Relaxed structures from a DFT study of Ge on Al's site in GaAl7N8 (Cm)

They can include metastable forms and reference structures, such as a clean host or a free molecule. Learned potentials proposed many of the starting structures, and made any amorphous part.

A periodic cell (Al27Ga4GeN32, charge +1), relaxed in r2SCAN:
64
Lattice="-5.0094 -6.2314 -5.3961 5.0094 -6.2314 5.3961 -5.0098 -6.2314 5.3975" pbc="T T T"
Al -5.025 -7.812 -2.707
Al -2.494 -9.372 -1.788
N -4.382 -9.342 -1.838
N -4.419 -6.231 -1.796
Ge -2.518 -6.231 -1.8
N -6.909 -12.461 0.005
Al -5 -12.461 0.003
N -6.969 -9.349 0.006
Ga -5.015 -9.346 0.001
N -1.902 -9.345 0.003
N -1.953 -6.23 -0.002
N -1.902 -3.114 0.004
Al -7.519 -10.911 0.884
N -4.395 -10.934 0.924
Al -2.501 -10.904 0.905
N 0.615 -10.873 0.926
N -4.392 -7.754 0.922
Al -2.506 -7.814 0.922
N 0.613 -7.825 0.926
Al -2.506 -4.646 0.922
N 0.612 -4.636 0.925
N 0.615 -1.587 0.926
N -6.906 -14.011 2.708
Al -4.975 -14.022 2.702
N -1.903 -14.018 2.707
N -6.906 -10.913 2.71
Al -4.976 -10.901 2.702
N -1.902 -10.904 2.707
Al -0.014 -10.88 2.69
Al -5.004 -7.784 2.705
N -1.895 -7.79 2.703
Al 0.005 -7.786 2.706
N -1.895 -4.67 2.704
Al 0.006 -4.674 2.705
N -4.417 -15.579 3.598
Al -2.512 -15.579 3.597
N -4.393 -12.461 3.559
Al -2.497 -12.461 3.599
N -4.418 -9.345 3.598
Al -2.512 -9.344 3.597
N 0.628 -9.349 3.558
Al 2.515 -9.32 3.61
N -4.382 -6.23 3.558
Al -2.488 -6.23 3.596
N 0.595 -6.23 3.599
Al 2.498 -6.23 3.59
Al -5.003 -15.579 5.399
Ga -4.98 -12.462 5.404
N -1.908 -12.462 5.396
Al -0.015 -12.461 5.429
Al -5.004 -9.344 5.399
N -1.96 -9.343 5.402
Ga -0.007 -9.346 5.397
N 3.047 -6.229 5.393
Ga 5 -6.23 5.391
Al -2.503 -14.018 6.304
Al -2.503 -10.905 6.303
N 0.618 -10.937 6.318
Al -2.511 -7.781 6.277
N 0.614 -7.757 6.32
Al 2.508 -7.787 6.301
N -1.895 -14.019 8.096
N -1.895 -10.904 8.095
Al 0.005 -10.907 8.1

A periodic cell (Al27Ga4GeN32, charge -1), relaxed in r2SCAN:
64
Lattice="-5.0094 -6.2314 -5.3961 5.0094 -6.2314 5.3961 -5.0098 -6.2314 5.3975" pbc="T T T"
Ga -5.008 -6.231 -5.376
Al -5.118 -7.794 -2.693
Ge -2.547 -6.226 -1.873
N -4.379 -9.317 -1.846
Al -2.469 -9.323 -1.808
Al -2.468 -3.136 -1.808
N -6.918 -12.461 0.008
Al -0.002 -9.358 0.012
N -6.971 -9.338 -0.002
Ga -5.018 -9.326 -0.008
N -1.904 -9.328 -0.013
N -1.861 -6.23 0.026
N -1.904 -3.132 -0.013
Al -0.001 -3.102 0.011
Al -7.493 -10.902 0.922
N -4.396 -10.929 0.875
Al -2.524 -10.88 0.868
Al -2.49 -7.778 0.903
N 0.591 -7.847 0.939
N -4.396 -7.74 0.926
Al -2.49 -4.683 0.902
N 0.591 -4.613 0.939
N 0.619 -10.879 0.952
N 0.619 -1.582 0.952
N -2.01 -14.139 2.631
N -2.008 -10.786 2.633
N -6.753 -14.092 2.654
Al -4.883 -14.017 2.701
Al -4.88 -10.905 2.701
Al -0.105 -10.902 2.705
N -6.748 -10.826 2.652
Al -5.016 -7.784 2.709
N -1.899 -7.77 2.71
Al -0.004 -7.8 2.709
N -1.9 -4.69 2.709
Al -0.004 -4.662 2.709
N -4.415 -15.613 3.621
Al -2.536 -15.614 3.595
N -4.265 -12.462 3.557
Al -2.254 -12.463 3.609
N -0.272 -12.464 3.634
N 0.632 -9.375 3.55
N -4.413 -9.31 3.621
Al -2.534 -9.31 3.595
N -4.392 -6.23 3.571
Al -2.497 -6.23 3.604
N 0.592 -6.231 3.589
Al 2.497 -6.23 3.595
Ga -4.926 -12.462 5.371
Al -0.13 -12.462 5.446
N -1.962 -9.352 5.394
Ga -0.009 -9.366 5.389
Al -0.002 -6.23 5.39
N 3.058 -6.23 5.396
N -2.029 -12.461 5.555
Al -2.543 -14.036 6.342
N 0.613 -10.953 6.322
Al -2.542 -10.886 6.342
Al -2.485 -7.788 6.318
N 0.612 -7.762 6.272
Al 2.484 -7.812 6.263
N -1.904 -14.021 8.123
N -1.904 -10.901 8.123
Al -0.007 -10.908 8.105

A periodic cell (Al27Ga4GeN32, charge -3), relaxed in r2SCAN:
64
Lattice="-5.0094 -6.2314 -5.3961 5.0094 -6.2314 5.3961 -5.0098 -6.2314 5.3975" pbc="T T T"
Ga -4.978 -6.234 -5.357
Al -5.063 -7.826 -2.618
Al -7.52 -9.376 -1.812
N -4.456 -9.421 -1.824
Al -2.444 -3.126 -1.822
Al -2.538 -9.186 -1.745
Ge -2.776 -6.617 -1.692
N -6.899 -12.45 -0.006
N -1.916 -12.462 0.012
Ga -5.047 -9.365 0.031
N -1.849 -9.363 0.017
N -6.988 -9.316 -0.037
N -1.879 -3.122 -0.005
Al 0.027 -3.107 0.036
N -1.815 -6.197 0.114
Al -2.534 -7.777 0.798
N -4.328 -10.954 0.87
Al -2.471 -10.885 0.886
N 0.615 -7.842 0.938
Al -2.482 -4.676 0.896
Al -7.467 -10.892 0.966
N 0.642 -10.88 0.951
N -4.446 -7.778 0.989
N 0.616 -4.615 0.956
N 0.646 -1.585 0.991
N -6.607 -10.495 2.487
N -6.655 -14.19 2.552
N -1.975 -14.126 2.633
N -1.95 -10.79 2.645
Al -4.853 -14.009 2.686
Al -4.881 -10.864 2.695
Al -0.006 -10.935 2.733
N -1.899 -7.775 2.681
Al -0.008 -7.808 2.696
N -1.914 -4.695 2.702
Al -0.027 -4.708 2.705
Al -5.043 -7.812 2.757
N -4.38 -15.602 3.621
N -4.242 -12.444 3.552
Al -2.234 -12.448 3.621
N 0.644 -9.364 3.559
Al -2.493 -9.308 3.587
N 0.587 -6.251 3.594
N -4.39 -6.226 3.583
Al -2.495 -6.242 3.586
Al 2.493 -6.181 3.616
N -0.267 -12.469 3.68
N -4.351 -9.296 3.676
Al -4.98 -15.59 5.409
Ga -4.921 -12.45 5.364
N -1.935 -9.354 5.386
Ga 0.007 -9.361 5.394
Al 0.017 -6.231 5.396
Al -0.127 -12.492 5.492
N -2.024 -12.447 5.58
N 0.613 -10.955 6.339
Al -2.448 -7.776 6.319
N 0.667 -7.762 6.256
Al 2.528 -7.804 6.266
Al -2.52 -14.039 6.369
Al -2.522 -10.864 6.38
Al -0.026 -10.887 8.132
N -1.92 -13.945 8.163
N -1.919 -10.853 8.166

A periodic cell (Al27Ga4GeN32, charge -2, atomic moments summing to 0.5 μB), relaxed in r2SCAN:
64
Lattice="-5.0094 -6.2314 -5.3961 5.0094 -6.2314 5.3961 -5.0098 -6.2314 5.3975" pbc="T T T"
Ga -4.984 -6.227 -5.361
Al -5.068 -7.791 -2.648
Al -7.516 -9.375 -1.794
N -4.41 -9.368 -1.835
Al -2.492 -9.269 -1.774
Ge -2.672 -6.527 -1.757
Al -2.45 -3.135 -1.809
N -6.901 -12.457 0.005
Al -4.995 -12.459 0.003
N -1.926 -12.459 0.011
N -6.966 -9.331 -0.005
Ga -5.02 -9.34 0.011
N -1.869 -9.349 0.008
N -1.883 -3.121 0
Al 0.02 -3.102 0.027
N -1.825 -6.206 0.083
N -4.367 -10.936 0.884
Al -2.501 -10.882 0.882
Al -2.504 -7.776 0.855
N 0.611 -7.84 0.941
Al -2.477 -4.673 0.905
Al -7.474 -10.901 0.961
N 0.635 -10.875 0.956
N -4.415 -7.755 0.962
N 0.616 -4.61 0.952
N 0.641 -1.58 0.974
N -6.672 -14.181 2.587
N -1.974 -14.122 2.646
N -1.981 -10.782 2.64
N -6.714 -10.707 2.609
Al -4.847 -14.018 2.696
Al -4.907 -10.891 2.708
Al -0.07 -10.891 2.713
Al -5.021 -7.79 2.738
N -1.896 -7.769 2.696
Al -0.001 -7.799 2.705
N -1.897 -4.688 2.712
Al -0.007 -4.684 2.71
N -4.379 -15.608 3.629
N -4.247 -12.452 3.558
Al -2.239 -12.446 3.62
N 0.642 -9.361 3.56
N -4.385 -9.303 3.647
Al -2.516 -9.305 3.591
N -4.383 -6.225 3.583
Al -2.488 -6.231 3.601
N 0.597 -6.239 3.597
Al 2.502 -6.21 3.611
N -0.251 -12.437 3.656
Al -4.987 -15.587 5.413
Ga -4.915 -12.451 5.371
N -1.943 -9.355 5.385
Ga 0.006 -9.358 5.395
Al -0.117 -12.471 5.471
N -2.016 -12.455 5.568
N 0.622 -10.948 6.335
Al -2.455 -7.786 6.318
N 0.655 -7.759 6.267
Al 2.52 -7.804 6.275
Al -2.523 -14.037 6.36
Al -2.521 -10.874 6.363
N -1.903 -13.987 8.148
Al -0.006 -10.894 8.123
N -1.903 -10.882 8.15

A periodic cell (Al27Ga4GeN32, atomic moments summing to 0.7 μB), relaxed in r2SCAN:
64
Lattice="-5.0094 -6.2314 -5.3961 5.0094 -6.2314 5.3961 -5.0098 -6.2314 5.3975" pbc="T T T"
Ga -5.001 -6.229 -5.378
Al -5.04 -7.805 -2.681
Ge -2.56 -6.23 -1.925
Al -7.513 -9.36 -1.794
Al -2.481 -9.388 -1.785
N -4.379 -9.347 -1.828
N -4.613 -6.229 -1.743
N -6.904 -12.46 0.017
Al -4.997 -12.461 0.013
N -1.945 -12.461 0.01
N -6.966 -9.341 0.003
Ga -5.015 -9.343 0.01
N -1.896 -9.347 0.012
Al 0.013 -9.348 0.013
N -1.966 -6.228 -0.038
N -1.896 -3.11 0.012
Al 0.012 -3.109 0.013
Al -7.504 -10.9 0.919
N -4.378 -10.932 0.916
Al -2.495 -10.9 0.909
N 0.617 -10.87 0.947
N -4.398 -7.756 0.939
Al -2.507 -7.794 0.902
N 0.603 -7.816 0.927
Al -2.507 -4.663 0.904
N 0.602 -4.641 0.927
N 0.616 -1.587 0.948
N -6.813 -14.157 2.674
Al -4.945 -14.044 2.705
N -1.921 -14.036 2.706
Al -4.944 -10.876 2.704
N -1.92 -10.884 2.705
Al -0.029 -10.885 2.715
N -6.812 -10.764 2.675
Al -5.005 -7.782 2.721
N -1.893 -7.783 2.696
Al 0.004 -7.784 2.708
N -1.894 -4.676 2.697
Al 0.004 -4.673 2.708
N -4.392 -15.598 3.62
N -4.375 -12.46 3.556
Al -2.468 -12.459 3.612
N -4.392 -9.323 3.621
Al -2.504 -9.329 3.602
N 0.63 -9.342 3.567
Al 2.528 -9.3 3.61
N -4.376 -6.229 3.578
Al -2.482 -6.229 3.606
N 0.593 -6.229 3.606
Al 2.497 -6.228 3.606
Ga -5.005 -12.46 5.385
N -1.945 -12.46 5.435
N -1.957 -9.348 5.399
Ga -0.007 -9.346 5.406
Al -0.05 -12.461 5.458
Al -2.515 -14.02 6.32
Al -2.517 -10.9 6.319
N 0.61 -10.934 6.335
Al -2.496 -7.788 6.314
N 0.631 -7.758 6.312
Al 2.513 -7.789 6.305
N -1.896 -13.99 8.109
N -1.896 -10.929 8.108
Al 0.004 -10.907 8.117

A periodic cell (Al27Ga4GeN32, charge +1), relaxed in r2SCAN:
64
Lattice="-5.0094 -6.2314 -5.3961 5.0094 -6.2314 5.3961 -5.0098 -6.2314 5.3975" pbc="T T T"
Al -5.009 -7.79 -2.692
Al -2.486 -9.351 -1.802
N -4.383 -9.346 -1.841
Al -2.522 -6.254 -1.789
N -4.417 -6.23 -1.8
N -6.911 -12.456 0.008
N -1.966 -12.46 0.003
N -6.962 -9.349 0.003
Ga -4.979 -9.342 -0.003
N -1.905 -9.349 0.007
Al -0.011 -9.324 -0.011
Al -5.003 -6.229 0.006
N -1.957 -6.228 -0.002
Ga -0.001 -6.228 0.001
N -1.9 -3.117 0.001
Ge -7.517 -10.907 0.909
N -4.4 -10.937 0.923
Al -2.506 -10.9 0.908
N 0.611 -10.873 0.923
N -4.393 -7.753 0.925
Al -2.498 -7.789 0.91
N 0.616 -7.825 0.924
Al -2.501 -4.668 0.905
N 0.619 -4.64 0.924
N 0.615 -1.588 0.925
N -6.906 -14.015 2.704
Al -5.005 -14.018 2.702
N -1.898 -14.027 2.709
N -6.905 -10.908 2.698
Al -4.975 -10.905 2.706
N -1.902 -10.9 2.7
Al -0.014 -10.904 2.729
Al -5.006 -7.788 2.702
N -1.897 -7.789 2.708
Al 0.002 -7.79 2.703
N -1.896 -4.669 2.704
Al 0.006 -4.672 2.7
N -4.417 -15.579 3.601
Al -2.521 -15.581 3.569
N -4.385 -12.463 3.558
Al -2.489 -12.465 3.598
N -4.42 -9.346 3.599
Al -2.515 -9.343 3.594
N 0.627 -9.348 3.554
Al 2.515 -9.323 3.611
N -4.384 -6.229 3.559
Al -2.496 -6.228 3.571
N 0.59 -6.232 3.598
Al 2.495 -6.226 3.59
N -1.901 -12.466 5.398
Al -5.002 -9.351 5.402
N -1.959 -9.343 5.393
Ga -0.003 -9.349 5.398
Ga 4.987 -6.255 5.381
Al 0.037 -6.233 5.398
Al -2.508 -13.993 6.317
Al -2.499 -10.908 6.302
N 0.616 -10.938 6.321
Al -2.509 -7.809 6.318
N 0.615 -7.757 6.32
Al 2.509 -7.796 6.307
N -1.898 -14.016 8.101
N -1.899 -10.908 8.099
Al -0.002 -10.905 8.096

A periodic cell (Al27Ga4GeN32, charge -1), relaxed in r2SCAN:
64
Lattice="-5.0094 -6.2314 -5.3961 5.0094 -6.2314 5.3961 -5.0098 -6.2314 5.3975" pbc="T T T"
Al -5.01 -7.768 -2.704
N -4.407 -9.34 -1.879
Al -7.513 -9.352 -1.788
Al -2.528 -9.317 -1.844
N -4.416 -6.209 -1.803
Al -2.496 -6.209 -1.801
Al -2.463 -3.124 -1.791
N -2.032 -9.207 -0.082
Ga -4.926 -9.367 0.006
N -6.875 -9.337 -0.014
Al -0.134 -9.309 -0.025
N -1.964 -6.205 0.012
Ga -0.013 -6.234 0.005
N -1.898 -3.126 0.021
Al 0.005 -3.104 0.007
Ge -7.561 -10.978 0.934
N -4.274 -10.932 0.921
Al -2.264 -10.886 0.904
N -0.291 -10.851 0.909
Al -2.544 -7.752 0.903
N 0.614 -7.844 0.907
N -4.419 -7.732 0.939
Al -2.512 -4.663 0.914
N 0.616 -4.639 0.913
N 0.623 -1.563 0.912
N -6.913 -13.99 2.682
Al -5.016 -14.025 2.704
N -1.898 -14.021 2.71
Al -4.889 -10.903 2.697
Al -0.111 -10.9 2.719
Al -5.014 -7.774 2.712
N -1.899 -7.803 2.689
Al 0.002 -7.812 2.687
N -1.905 -4.67 2.702
Al -0.007 -4.672 2.688
N -6.763 -10.9 2.791
N -2.014 -10.902 2.853
N 0.596 -6.236 3.543
N -4.418 -15.58 3.614
N -4.392 -12.496 3.579
Al -2.517 -12.484 3.637
N 0.636 -9.367 3.552
N -4.419 -9.308 3.617
Al -2.536 -9.325 3.631
N -4.368 -6.224 3.579
Al -2.459 -6.238 3.6
Al 2.479 -6.247 3.559
N -1.738 -6.309 5.337
N 2.948 -6.331 5.334
N -1.908 -12.482 5.428
Al -0.006 -12.458 5.401
N -1.956 -9.34 5.421
Ga -0.008 -9.348 5.395
Al 0.139 -6.228 5.394
Ga 4.926 -6.233 5.388
Al -2.495 -14.05 6.303
Al -2.5 -10.911 6.301
N 0.605 -10.936 6.328
Al -2.481 -7.759 6.289
N 0.619 -7.791 6.339
Al 2.492 -7.818 6.311
N -1.899 -14.032 8.089
N -1.897 -10.903 8.099
Al 0.004 -10.904 8.116

A periodic cell (Al27Ga4GeN32, charge -3), relaxed in r2SCAN:
64
Lattice="-5.0094 -6.2314 -5.3961 5.0094 -6.2314 5.3961 -5.0098 -6.2314 5.3975" pbc="T T T"
Al -5.041 -7.811 -2.663
N -4.331 -9.375 -1.892
Al -2.548 -6.209 -1.922
Al -7.475 -9.314 -1.801
Al -2.471 -9.33 -1.813
Al -2.447 -3.129 -1.805
N -4.488 -6.275 -1.716
N -6.676 -8.916 -0.262
Al -4.891 -12.442 -0.001
Al -0.017 -9.374 0.018
Ga -4.916 -9.335 0.004
N -1.962 -9.232 -0.05
Ga -0.023 -6.252 -0.017
N -1.967 -6.219 -0.02
N -1.911 -3.123 0.016
Al -0.011 -3.135 0.008
N -4.255 -10.925 0.926
Al -2.244 -10.893 0.919
N -0.276 -10.918 0.937
Al -2.496 -7.754 0.902
N 0.63 -7.843 0.917
Al -2.508 -4.68 0.888
N 0.603 -4.658 0.913
N 0.57 -1.633 0.934
N -4.347 -7.726 0.997
Ge -7.758 -11.223 1.17
N -1.914 -13.983 2.628
N -6.847 -14.041 2.728
Al -4.98 -14.032 2.716
Al -4.857 -10.899 2.714
Al -4.985 -7.787 2.729
N -1.866 -7.793 2.697
Al 0.022 -7.824 2.692
N -1.888 -4.659 2.682
Al 0.009 -4.677 2.692
Al -0.085 -10.965 2.751
N -6.674 -10.88 2.935
N -1.995 -10.883 2.874
N 0.618 -6.245 3.541
Al 2.497 -6.247 3.542
N -4.381 -15.592 3.62
N -4.343 -12.505 3.583
N 0.642 -9.389 3.562
N -4.377 -9.302 3.64
N -4.354 -6.23 3.601
Al -2.44 -6.216 3.606
Al -2.471 -12.488 3.666
Al -2.504 -9.3 3.667
N -1.721 -6.327 5.293
N 2.952 -6.325 5.31
Ga -0.029 -9.342 5.416
Ga 4.923 -6.299 5.413
Al -0.036 -12.496 5.46
N -1.924 -12.386 5.477
N -1.97 -9.278 5.468
Al -2.468 -14.039 6.278
Al -2.511 -10.854 6.326
N 0.61 -10.935 6.342
N 0.623 -7.779 6.331
Al 2.488 -7.808 6.278
Al -2.532 -7.631 6.374
N -1.875 -14.029 8.088
N -1.867 -10.908 8.112
Al 0.029 -10.909 8.131

A periodic cell (Al27Ga4GeN32, charge -2, atomic moments summing to 0.5 μB), relaxed in r2SCAN:
64
Lattice="-5.0094 -6.2314 -5.3961 5.0094 -6.2314 5.3961 -5.0098 -6.2314 5.3975" pbc="T T T"
Al -5.01 -7.783 -2.688
N -4.37 -9.35 -1.877
Al -2.512 -6.211 -1.866
Al -7.484 -9.339 -1.772
Al -2.498 -9.326 -1.822
N -4.443 -6.236 -1.756
Al -2.448 -3.119 -1.79
N -6.809 -9.193 -0.084
N -1.992 -9.219 -0.063
Al -4.862 -12.45 0.001
Ga -4.937 -9.351 0.012
Al -0.078 -9.328 -0.005
N -1.961 -6.21 -0.01
Ga -0.012 -6.241 -0.002
N -1.896 -3.122 0.025
Al 0.005 -3.123 0.009
N -4.258 -10.924 0.927
Al -2.251 -10.883 0.918
N -0.271 -10.871 0.928
Al -2.517 -7.752 0.901
N 0.629 -7.839 0.916
Al -2.501 -4.67 0.903
N 0.619 -4.65 0.919
N 0.598 -1.602 0.92
N -4.382 -7.725 0.966
Ge -7.666 -11.182 1.068
N -6.868 -14.027 2.712
Al -4.988 -14.029 2.716
N -1.892 -14.006 2.693
Al -4.87 -10.896 2.706
Al -0.093 -10.925 2.741
Al -4.992 -7.777 2.722
N -1.877 -7.798 2.69
Al 0.019 -7.812 2.693
N -1.888 -4.663 2.693
Al 0.009 -4.672 2.696
N -6.716 -10.877 2.86
N -1.997 -10.89 2.867
N 0.621 -6.238 3.545
N -4.392 -15.585 3.622
N -4.362 -12.496 3.584
N 0.646 -9.372 3.562
N -4.39 -9.302 3.631
N -4.35 -6.225 3.594
Al -2.437 -6.227 3.604
Al 2.5 -6.244 3.562
Al -2.49 -12.481 3.654
Al -2.513 -9.309 3.653
N -1.704 -6.343 5.304
N 2.963 -6.324 5.336
Al -0.006 -12.465 5.434
Ga -0.011 -9.338 5.41
Ga 4.938 -6.258 5.406
N -1.903 -12.439 5.453
N -1.957 -9.31 5.451
Al -2.471 -14.043 6.296
Al -2.495 -10.886 6.317
N 0.616 -10.929 6.34
N 0.636 -7.784 6.343
Al 2.505 -7.812 6.312
Al -2.5 -7.697 6.338
N -1.88 -14.023 8.097
N -1.875 -10.905 8.11
Al 0.025 -10.904 8.128

A periodic cell (Al27Ga4GeN32, atomic moments summing to 0.7 μB), relaxed in r2SCAN:
64
Lattice="-5.0094 -6.2314 -5.3961 5.0094 -6.2314 5.3961 -5.0098 -6.2314 5.3975" pbc="T T T"
Al -5.013 -7.779 -2.694
N -4.407 -9.342 -1.84
Al -2.512 -9.337 -1.819
N -4.431 -6.215 -1.798
Al -2.523 -6.217 -1.808
N -6.992 -9.395 0.03
Ga -5.02 -9.365 0.005
N -1.952 -9.329 -0.021
Al -0.056 -9.301 -0.023
N -1.976 -6.23 -0.001
Ga -0.022 -6.221 -0.002
N -1.904 -3.096 0.035
Al 0.001 -3.106 0.005
N -4.404 -10.945 0.927
Al -2.501 -10.892 0.905
N 0.431 -10.824 0.913
N -4.424 -7.763 0.919
Al -2.533 -7.79 0.888
N 0.601 -7.812 0.913
Al -2.512 -4.665 0.901
N 0.605 -4.636 0.917
N 0.606 -1.574 0.92
Ge -7.58 -11.03 0.972
N -6.915 -14.004 2.696
Al -5.015 -14.008 2.698
N -1.902 -14.031 2.728
Al -4.968 -10.893 2.726
N -1.934 -10.902 2.718
Al -0.044 -10.887 2.724
Al -5.014 -7.783 2.704
N -1.905 -7.813 2.66
Al -0.007 -7.788 2.693
N -1.906 -4.67 2.694
Al -0.005 -4.668 2.695
N -6.842 -10.852 2.841
Al -2.489 -6.254 3.541
N -4.431 -15.57 3.594
Al -2.529 -15.594 3.6
N -4.385 -12.467 3.569
Al -2.498 -12.47 3.612
N -4.407 -9.322 3.607
Al -2.515 -9.336 3.6
N 0.617 -9.338 3.566
Al 2.514 -9.305 3.642
N -4.389 -6.224 3.559
N 0.612 -6.226 3.565
Al 2.499 -6.218 3.584
N -1.805 -6.361 5.266
N -1.914 -12.481 5.413
Al -0.008 -12.461 5.402
N -1.965 -9.358 5.402
Ga -0.016 -9.341 5.405
Al 0.058 -6.253 5.371
N 3.025 -6.234 5.395
Ga 4.973 -6.231 5.388
Al -2.52 -14.03 6.316
Al -2.511 -10.915 6.3
N 0.605 -10.936 6.319
Al -2.505 -7.781 6.291
N 0.625 -7.766 6.329
Al 2.507 -7.788 6.329
N -1.903 -14.008 8.104
N -1.903 -10.898 8.093
Al -0.005 -10.899 8.097

A periodic cell (Al27Ga4GeN32, charge +1), relaxed in r2SCAN:
64
Lattice="-5.0094 -6.2314 -5.3961 5.0094 -6.2314 5.3961 -5.0098 -6.2314 5.3975" pbc="T T T"
Al -5.014 -7.813 -2.709
N -4.38 -9.343 -1.836
Al -2.483 -9.35 -1.804
N -4.411 -6.225 -1.804
Al -2.478 -6.235 -1.803
Al -2.453 -3.113 -1.798
N -1.959 -12.461 0
N -6.974 -9.347 -0.002
Ga -5.018 -9.346 -0.001
N -1.901 -9.348 0.004
N -1.961 -6.234 -0.001
Ga -0.005 -6.227 0
N -1.902 -3.114 0.003
Al -7.478 -10.91 0.902
N -4.398 -10.938 0.927
Al -2.517 -10.899 0.877
N 0.619 -10.874 0.921
N -4.394 -7.754 0.917
Al -2.501 -7.793 0.905
N 0.617 -7.824 0.922
Al -2.494 -4.67 0.908
N 0.616 -4.641 0.924
N 0.618 -1.59 0.921
N -6.905 -14.019 2.703
Al -5.005 -14.022 2.699
N -1.897 -14.02 2.702
N -6.914 -10.909 2.702
Al -5.013 -10.906 2.701
N -1.898 -10.901 2.7
Ge 0 -10.902 2.698
Al -5.006 -7.786 2.698
N -1.896 -7.796 2.701
Al -0.004 -7.767 2.689
N -1.893 -4.669 2.701
Al 0.006 -4.672 2.703
N -4.413 -15.581 3.598
Al -2.509 -15.582 3.589
N -4.386 -12.459 3.552
Al -2.504 -12.485 3.61
N -4.42 -9.35 3.594
Al -2.529 -9.323 3.605
N 0.631 -9.35 3.555
N -4.379 -6.229 3.554
Al -2.482 -6.228 3.593
N 0.595 -6.235 3.6
Al 2.499 -6.229 3.589
Al -5.012 -15.557 5.383
N -1.903 -12.461 5.397
Al -0.004 -12.46 5.423
Al -5.004 -9.352 5.401
N -1.961 -9.348 5.393
Ga -0.014 -9.347 5.421
Ga -5.022 -6.255 5.377
N -1.903 -6.233 5.397
Al 0.004 -6.233 5.398
Al -2.499 -14.018 6.304
Al -2.504 -10.908 6.306
N 0.62 -10.937 6.317
Al -2.498 -7.784 6.304
N 0.618 -7.758 6.315
Al 2.51 -7.793 6.301
N -1.898 -14.015 8.099
N -1.896 -10.909 8.098
Al 0.002 -10.905 8.097

A periodic cell (Al27Ga4GeN32, charge -1), relaxed in r2SCAN:
64
Lattice="-5.0094 -6.2314 -5.3961 5.0094 -6.2314 5.3961 -5.0098 -6.2314 5.3975" pbc="T T T"
Al -4.989 -7.767 -2.683
N -4.385 -9.342 -1.862
Al -2.494 -9.35 -1.805
Al -2.39 -6.229 -1.802
Al -2.362 -3.124 -1.802
N -4.264 -6.305 -1.75
N -1.956 -12.444 0
N -1.899 -9.366 0.005
N -6.975 -9.315 -0.018
Ga -5.042 -9.318 -0.039
Ga -0.027 -6.25 0.041
Al -4.982 -6.235 -0.008
N -1.958 -6.237 0.045
Al -0.022 -3.091 0.045
N -1.909 -3.109 0.05
N -4.525 -10.936 0.774
Al -7.396 -10.909 0.918
Al -2.63 -10.9 0.878
N 0.744 -10.875 0.86
N -4.396 -7.765 0.932
Al -2.503 -7.812 0.918
N 0.611 -7.841 0.936
Al -2.512 -4.669 0.916
N 0.618 -4.64 0.922
N 0.609 -1.567 0.939
N -6.907 -14.052 2.68
Al -5.032 -14.058 2.696
N -1.892 -13.994 2.712
N -6.789 -10.911 2.705
Al -4.764 -10.907 2.698
N -2.775 -10.887 2.692
Ge -0.022 -10.914 2.711
N -1.893 -7.818 2.715
Al 0.018 -7.82 2.707
Al -5.035 -7.748 2.702
N -1.895 -4.667 2.709
Al 0.005 -4.673 2.701
N -4.383 -6.21 3.549
N -4.418 -15.6 3.585
Al -2.517 -15.568 3.587
N -4.498 -12.582 3.632
Al -2.601 -12.462 3.6
Al -2.637 -9.327 3.605
N 0.766 -9.296 3.594
Al -2.492 -6.236 3.591
N 0.588 -6.244 3.57
Al 2.489 -6.23 3.588
N -4.542 -9.227 3.673
Ga -4.999 -18.677 5.396
Al -4.985 -15.594 5.397
N -1.895 -12.456 5.376
N -1.955 -9.35 5.374
Ga 0.009 -9.347 5.372
N -1.912 -6.266 5.381
Al -0.027 -6.258 5.358
Al -2.51 -14.006 6.294
Al -2.499 -10.907 6.284
N 0.604 -10.934 6.316
Al -2.512 -7.796 6.298
N 0.611 -7.755 6.318
Al 2.504 -7.771 6.312
N -1.902 -13.983 8.076
N -1.905 -10.91 8.088
Al -0.006 -10.907 8.091

A periodic cell (Al27Ga4GeN32, charge -3), relaxed in r2SCAN:
64
Lattice="-5.0094 -6.2314 -5.3961 5.0094 -6.2314 5.3961 -5.0098 -6.2314 5.3975" pbc="T T T"
Al -5.06 -7.659 -2.736
N -4.412 -9.308 -1.901
Al -2.521 -9.34 -1.83
Al -2.361 -6.24 -1.782
Al -2.344 -3.089 -1.793
N -4.16 -6.453 -1.634
Ga -5.031 -9.305 -0.073
N -1.909 -9.375 -0.011
Al 0.019 -9.364 0.024
N -6.964 -9.336 -0.025
Al -4.955 -6.24 -0.001
Ga 0.018 -6.245 0.031
Al 0.025 -3.103 0.036
Ga -0.048 -12.443 0.137
N -1.901 -6.247 0.062
N -1.844 -3.149 0.061
N -4.534 -10.933 0.755
Al -2.645 -10.937 0.821
Al -7.424 -10.908 0.945
N 0.737 -10.835 0.863
Al -2.493 -7.816 0.914
N 0.627 -7.831 0.929
Al -2.497 -4.684 0.913
N 0.646 -4.647 0.915
N 0.659 -1.609 0.925
N -4.372 -7.779 0.951
N -2.756 -10.888 2.631
N -6.871 -14.057 2.685
Al -5.006 -14.067 2.701
N -1.981 -14.109 2.683
Ge -0.257 -11.297 2.674
N -6.776 -10.909 2.719
Al -4.754 -10.904 2.68
N -1.886 -7.817 2.711
Al 0.037 -7.79 2.718
Al -4.993 -7.749 2.72
N -1.912 -4.698 2.71
Al -0.012 -4.634 2.681
Al -2.539 -12.496 3.516
Al 2.452 -6.272 3.548
N 0.561 -6.164 3.54
N -4.44 -15.62 3.609
Al -2.547 -15.621 3.594
N -4.459 -12.571 3.618
Al -2.557 -9.365 3.587
Al -2.506 -6.253 3.612
N -4.392 -6.217 3.598
N -4.496 -9.248 3.663
N 0.938 -8.925 3.754
N -1.88 -12.474 5.343
Ga 0.019 -9.395 5.278
Al -0.02 -6.273 5.341
N 2.984 -6.263 5.342
N -1.949 -9.362 5.376
N -1.909 -6.263 5.393
Al -2.491 -14.024 6.275
Al -2.479 -10.921 6.268
N 0.621 -10.943 6.335
Al -2.482 -7.807 6.304
N 0.576 -7.758 6.34
Al 2.451 -7.83 6.269
N -1.834 -13.972 8.021
N -1.912 -10.918 8.078
Al -0.014 -10.928 8.111
